Relaxed structures: Pbcn Mo2C(010) on Pbcn W2C(010)

1 cell of Mo2C(010) on 1 of W2C(010), with [100] along [100]; the film is strained by −0.2% and −0.3% in the plane and +0.4% along its normal. The learned potential PET-MAD placed the film on the substrate, for up to three pairs of terminations. DFT then relaxed up to 6 Å on each side of the interface, with the rest of the substrate held and the rest of the film rigid, and the same atoms of each slab alone.

The slab of Pbcn W2C(010) alone (8 C and 16 W atoms), relaxed in r2SCAN+rVV10:
24
Lattice="4.7048 0 0 0 5.1941 0 0 0 24" pbc="T T F"
C 2.348 3.896 6.572
W 3.344 0.396 6.858
W 1.37 2.192 6.862
C 4.704 1.294 8.199
W 3.512 3.009 8.206
W 1.194 4.775 8.207
W 3.5 0.425 9.728
W 1.203 2.167 9.726
C 0 3.893 9.715
W 3.565 3.02 11.239
W 1.139 4.77 11.241
C 2.352 1.299 11.265
C 2.352 3.895 12.733
W 3.555 0.421 12.753
W 1.15 2.174 12.753
C 4.704 1.298 14.29
W 3.501 3.013 14.294
W 1.203 4.778 14.294
W 3.473 0.392 15.749
W 1.231 2.204 15.749
C 0 3.896 15.857
W 3.295 3.029 17.186
W 1.41 4.761 17.187
C 2.352 1.298 17.453

The slab of Pbcn W2C(010) alone (8 C and 16 W atoms), relaxed in r2SCAN+rVV10:
24
Lattice="4.7048 0 0 0 5.1941 0 0 0 24" pbc="T T F"
C 2.348 1.294 6.594
W 3.605 2.858 6.935
W 1.098 4.918 6.937
W 3.62 0.4 8.158
W 1.087 2.187 8.159
C 2.354 3.89 8.166
C 0 1.295 9.748
W 1.216 4.747 9.75
W 3.487 3.035 9.753
W 3.488 0.425 11.228
W 1.214 2.166 11.228
C 0 3.893 11.224
C 2.352 1.296 12.785
W 3.557 3.038 12.767
W 1.146 4.747 12.768
W 3.594 0.451 14.245
W 1.11 2.14 14.245
C 2.352 3.893 14.283
C 4.704 1.296 15.861
W 3.444 3.008 15.858
W 1.259 4.777 15.858
W 3.445 0.27 17.065
W 1.258 2.322 17.065
C 0 3.893 17.399
